Relaxed surfaces of Bi2Sr7Sn23O32 (P1)

Miller indices refer to the conventional cell with roughly a = 7.7 Å, b = 9.7 Å, c = 23.8 Å, alpha = 52.0°, beta = 90.1°, gamma = 113.0°. A slab's termination, or an adsorbate's site, needn't be the most stable one. Unless it was free, the lattice is the bulk crystal's, which may come from another functional.

A (1-10) slab (4 Bi, 64 O, 46 Sn and 14 Sr atoms), relaxed in r2SCAN with the first 43 atoms held:
128
Lattice="9.688 0 0 -4.7371 18.8173 0 0 0 28.4393" pbc="T T F"
O 7.815 1.378 12.611
O -0.648 15.611 12.596
Bi 5.002 5.532 12.678
O 3.412 8.904 12.715
O 0.338 3.513 12.769
O 1.438 6.213 12.841
O 5.646 10.779 12.804
O -2.25 13.131 12.767
O 1.566 17.62 12.839
Sr 1.115 1.152 13
Sn 5.365 12.785 13.044
Sr 2.378 15.228 13.012
Sn -0.504 17.667 12.997
Sn 7.951 3.418 13.117
O 3.1 3.756 13.108
O 6.132 8.017 13.108
Sn 1.508 8.247 13.12
Sr -1.478 10.481 13.105
O 0.606 13.212 13.131
O 4.458 17.845 13.129
Sn 1.445 4.651 14.137
Sn 4.822 9.333 14.112
Bi -1.025 14.183 14.085
Sn 2.77 18.77 14.083
Sn 4.301 2.466 14.319
Sn 7.581 7.049 14.346
Sn 1.818 11.898 14.333
Sn -4.061 16.51 14.303
O 2.543 1.538 14.962
O 3.85 15.732 14.966
O -1.77 8.973 15.19
O 0.05 11.335 15.239
O 1.908 13.563 15.588
O 4.152 3.908 15.738
O 6.08 6.753 15.703
O -4.012 18.044 15.663
Sn -0.045 9.446 16.208
Sn -0.262 2.216 16.311
Sn 3.746 14.186 16.337
Sn 2.511 0.04 16.386
Sn -2.805 11.721 16.529
Sn 0.972 16.437 16.5
Sn 3.062 7.028 16.586
Sn 1.382 4.756 8.051
Sn 4.829 9.417 8.1
Sn -0.914 14.132 8.117
Sn 2.922 18.797 8.119
O 1.128 18.314 8.848
O -0.33 4.233 8.945
O -2.691 13.687 8.937
O 1.158 6.521 8.976
O 4.918 11.228 8.98
O 7.45 1.747 9.079
O 3.076 9.157 9.053
O -0.997 15.897 9.096
Sn 6.395 4.587 9.66
Sn 2.662 0.053 9.836
Sn 6.658 11.865 9.833
Sn 2.865 7.254 9.885
Sn 3.849 14.134 9.873
Sn 0.765 16.609 9.89
Sn -0.522 2.475 9.962
Sn -0.007 9.446 9.955
Sr -2.638 15.292 10.94
O -0.469 17.947 10.946
Sr 5.868 1.266 10.959
Sn 2.899 3.576 11.002
O 7.805 3.682 11.015
O 4.992 3.771 11.035
Sr -0.292 5.977 11.018
O 6.663 6.164 11.048
O 1.357 8.236 11.021
Sn 6.329 8.204 11.005
Sr 3.321 10.676 11.003
Sn 0.506 12.911 10.992
O 5.32 13.023 10.982
Sn 4.32 17.614 11.021
O -3.316 17.76 11.099
O 2.533 13.165 11.175
O 3.022 1.541 11.288
O -1.366 8.598 11.331
O 4.349 15.579 11.348
O 0.592 10.916 11.386
Sn 5.912 4.77 16.485
Sr 0.318 12.92 17.486
Sr 4.008 17.833 17.506
Sn 5.828 1.194 17.597
O 1.277 1.269 17.571
O 7.986 1.428 17.632
Sr 2.604 3.704 17.631
O -1.196 10.711 17.566
O 2.658 15.523 17.575
Sn -0.471 5.695 17.662
O 4.411 5.822 17.671
Sr 6.256 8.131 17.737
Sn -2.406 15.3 17.673
O 0.005 3.676 17.753
O 1.626 6.13 17.775
Sn 3.538 10.535 17.752
O -0.295 15.397 17.755
O 5.633 10.759 17.874
O -2.288 13.22 17.91
O 1.338 17.929 17.87
O 3.529 8.508 18.085
Bi 7.964 2.933 19.368
O -1.341 8.491 19.407
O 1.775 13.293 19.433
O -4.193 17.828 19.378
O 4.143 3.721 19.528
Sr 1.335 7.824 19.475
O 3.376 0.667 19.636
O 6.129 1.447 19.623
O 6.3 6.442 19.562
Sr 5.671 12.708 19.577
Sr -0.382 17.315 19.568
Sn 1.255 0.963 19.745
O -0.332 5.944 19.716
O 0.85 10.393 19.749
Sn -1.269 10.468 19.659
Sn 2.495 15.247 19.671
O -2.3 15.635 19.701
Sn 4.364 5.777 19.791
O 3.749 11.137 19.836
O 4.49 14.827 19.835
Sn 4.498 2.096 20.755
Sn 7.874 6.885 20.776
Bi 2.046 11.74 20.783
Sn -3.936 16.316 20.76

A (010) slab (4 Bi, 64 O, 46 Sn and 14 Sr atoms), relaxed in r2SCAN with the first 41 atoms held:
128
Lattice="7.6588 0 0 0.0505 23.8408 0 0 0 28.9673" pbc="T T F"
O 2.621 8.941 12.141
O 2.67 14.945 12.066
O 6.425 2.85 12.846
O 6.576 6.28 13.023
O 6.445 17.929 13.054
O 6.101 20.83 13.145
O 6.61 12.079 13.207
O 6.071 23.811 13.182
Sn 7.638 4.501 13.384
O 3.813 1.826 13.528
O 6.005 15.026 13.541
O 6.008 9.14 13.576
Sn 0.033 10.338 13.625
Sn 7.629 16.306 13.595
O 3.918 19.011 13.598
Sr 3.919 22.446 13.639
Sn 7.489 22.375 13.59
O 3.938 7.051 13.72
Sr 3.868 10.325 13.803
O 4.003 12.989 13.768
Sr 3.891 16.332 13.797
Bi 3.77 4.482 14.292
Sn 5.762 1.696 14.399
Sn 5.849 19.3 14.509
Sn 1.987 1.545 14.605
Sn 5.864 7.328 14.606
Sn 2.08 7.328 14.741
Sn 5.898 13.321 14.675
Sn 2.085 19.333 14.766
Sn 2.222 13.276 14.871
O 2.989 0.013 15.586
O 3.122 20.844 15.687
O 3.039 8.893 15.752
O 3.176 14.862 15.822
O 2.843 2.994 15.868
O 3.022 17.851 15.877
O 2.96 5.867 16.045
O 3.112 11.923 16.19
Sn 2.151 22.371 16.792
Sn 5.821 22.372 16.845
Sn 2.157 16.321 16.936
Sn 6.134 7.304 7.862
Bi 0.701 9.34 7.881
Sn 6.972 19.163 8.079
Sn 5.464 1.438 8.612
Sn 5.478 13.253 8.736
O 6.569 8.983 9.166
O 6.792 6.048 9.272
O 6.721 0.033 9.393
O 6.681 2.825 9.404
O 6.677 14.715 9.414
O 7.061 20.623 9.406
O 7.215 17.883 9.596
O 6.692 11.958 9.704
Sn 1.901 4.498 10.143
Sn 5.897 4.5 10.316
Sn 6.051 22.218 10.296
Sn 6.067 16.371 10.421
Sn 2.01 16.175 10.473
Sn 2.05 22.368 10.453
Sn 2.077 10.241 10.635
Sn 5.876 10.312 10.584
Sr 0.136 7.323 11.177
Sr 0.055 1.468 11.284
O 2.142 2.785 11.326
O 0.098 4.601 11.294
Sn 3.739 1.585 11.429
O 2.291 6.128 11.41
Sr 0.115 13.34 11.434
O 0.123 10.024 11.513
O 0.159 15.954 11.53
O 2.32 17.938 11.536
Bi 3.928 19.292 11.515
O 0.162 22.285 11.457
Sn 3.898 7.338 11.574
Sr 0.236 19.459 11.567
Sn 3.83 13.305 11.672
O 2.238 12.002 11.757
O 2.555 20.824 11.832
O 2.586 23.776 11.853
Sn 5.778 4.403 16.905
Sn 2.137 10.278 17.026
Sn 5.759 10.273 17.071
Sn 5.801 16.303 17.078
Sn 2.03 4.379 17.242
Sr 4.115 1.428 17.811
O 3.954 22.574 17.81
Sr 4.187 7.363 17.898
Sr 4.166 13.413 17.999
Sr 3.936 19.432 17.986
Sn 7.595 19.51 18.028
O 6.193 0.096 18.066
Sn 0.117 1.375 18.115
O 6.33 2.936 18.141
O 3.938 4.28 18.074
O 3.926 16.053 18.093
O 6.005 20.751 18.07
O 6.246 5.924 18.191
Sn 0.149 7.299 18.173
O 3.894 9.982 18.157
O 6.197 17.862 18.28
O 6.411 8.863 18.433
O 6.185 11.859 18.369
Bi 0.127 13.274 18.376
O 6.445 14.882 18.571
O 2.653 20.887 19.518
O 2.854 0.532 19.662
O 2.556 17.931 19.725
O 3.008 12.261 19.784
O 3.195 6.515 19.872
Sr 0.09 16.792 19.95
Sr 7.449 4.275 20.032
O 0.139 19.219 20.038
Sn 3.929 22.539 19.975
O 0.155 1.798 20.1
O 1.976 15.045 20.051
Sn 3.951 4.614 20.231
O 0.271 6.925 20.179
Sr 7.341 10.252 20.229
Sn 3.677 16.321 20.199
O 2.188 3.652 20.316
O 1.949 9.387 20.336
Sn 3.736 10.388 20.252
O 0.228 12.702 20.372
Sn 1.922 19.63 20.958
Sn 1.91 1.648 21.141
Sn 1.946 7.432 21.252
Sn 2.006 13.34 21.266

A (010) slab (4 Bi, 64 O, 46 Sn and 14 Sr atoms), relaxed in r2SCAN with the first 41 atoms held:
128
Lattice="7.6588 0 0 0.0505 23.8408 0 0 0 28.9673" pbc="T T F"
O 2.621 8.941 12.141
O 2.67 14.945 12.066
O 6.425 2.85 12.846
O 6.576 6.28 13.023
O 6.445 17.929 13.054
O 6.101 20.83 13.145
O 6.61 12.079 13.207
O 6.071 23.811 13.182
Sn 7.638 4.501 13.384
O 3.813 1.826 13.528
O 6.005 15.026 13.541
O 6.008 9.14 13.576
Sn 0.033 10.338 13.625
Sn 7.629 16.306 13.595
O 3.918 19.011 13.598
Sr 3.919 22.446 13.639
Sn 7.489 22.375 13.59
O 3.938 7.051 13.72
Sr 3.868 10.325 13.803
O 4.003 12.989 13.768
Sr 3.891 16.332 13.797
Bi 3.77 4.482 14.292
Sn 5.762 1.696 14.399
Sn 5.849 19.3 14.509
Sn 1.987 1.545 14.605
Sn 5.864 7.328 14.606
Sn 2.08 7.328 14.741
Sn 5.898 13.321 14.675
Sn 2.085 19.333 14.766
Sn 2.222 13.276 14.871
O 2.989 0.013 15.586
O 3.122 20.844 15.687
O 3.039 8.893 15.752
O 3.176 14.862 15.822
O 2.843 2.994 15.868
O 3.022 17.851 15.877
O 2.96 5.867 16.045
O 3.112 11.923 16.19
Sn 2.151 22.371 16.792
Sn 5.821 22.372 16.845
Sn 2.157 16.321 16.936
Bi 0.652 9.279 7.818
Sn 6.056 7.302 7.894
Sn 6.974 19.162 8.078
Sn 5.466 1.432 8.608
Sn 5.497 13.25 8.731
O 6.588 8.956 9.206
O 6.779 6.031 9.268
O 6.722 0.029 9.392
O 6.678 2.818 9.406
O 6.689 14.716 9.414
O 7.066 20.622 9.406
O 7.218 17.882 9.595
O 6.712 11.957 9.701
Sn 1.899 4.497 10.148
Sn 5.889 4.493 10.317
Sn 6.051 22.215 10.295
Sn 6.071 16.369 10.418
Sn 2.012 16.175 10.472
Sn 2.049 22.369 10.455
Sn 2.068 10.242 10.628
Sn 5.885 10.317 10.588
Sr 0.125 7.319 11.164
Sr 0.053 1.467 11.283
O 2.141 2.786 11.336
O 0.094 4.596 11.295
Sn 3.737 1.584 11.427
O 2.285 6.123 11.423
Sr 0.123 13.341 11.438
O 0.121 10.02 11.522
O 0.161 15.955 11.532
O 2.322 17.937 11.537
Bi 3.929 19.292 11.515
O 0.161 22.284 11.459
Sn 3.891 7.339 11.572
Sr 0.237 19.457 11.566
Sn 3.829 13.3 11.672
O 2.241 11.996 11.767
O 2.555 20.824 11.833
O 2.585 23.775 11.856
Sn 5.74 4.406 16.919
Sn 2.132 10.28 17.021
Sn 5.752 10.275 17.07
Sn 5.8 16.304 17.077
Sn 2.017 4.379 17.237
Sr 4.108 1.422 17.81
O 3.953 22.576 17.811
Sr 4.175 7.373 17.903
Sr 4.163 13.415 17.999
Sr 3.935 19.431 17.986
Sn 7.594 19.511 18.029
O 6.19 0.099 18.064
Sn 0.111 1.38 18.114
O 6.32 2.941 18.14
O 3.916 4.274 18.089
O 3.925 16.054 18.094
O 6.004 20.752 18.071
O 6.23 5.925 18.196
Sn 0.137 7.3 18.175
O 3.886 9.985 18.158
O 6.196 17.863 18.279
O 6.402 8.864 18.435
O 6.181 11.86 18.37
Bi 0.123 13.275 18.374
O 6.442 14.883 18.57
O 2.649 20.889 19.517
O 2.843 0.534 19.662
O 2.556 17.933 19.725
O 3.002 12.264 19.784
O 3.181 6.519 19.875
Sr 0.087 16.792 19.949
Sr 7.434 4.278 20.037
O 0.138 19.219 20.039
Sn 3.921 22.54 19.976
O 0.143 1.801 20.099
O 1.974 15.048 20.052
Sn 3.932 4.618 20.243
O 0.257 6.924 20.181
Sr 7.331 10.258 20.23
Sn 3.677 16.323 20.2
O 2.168 3.658 20.328
O 1.937 9.389 20.335
Sn 3.726 10.39 20.252
O 0.223 12.706 20.371
Sn 1.921 19.63 20.958
Sn 1.896 1.647 21.142
Sn 1.931 7.437 21.254
Sn 2.001 13.343 21.266
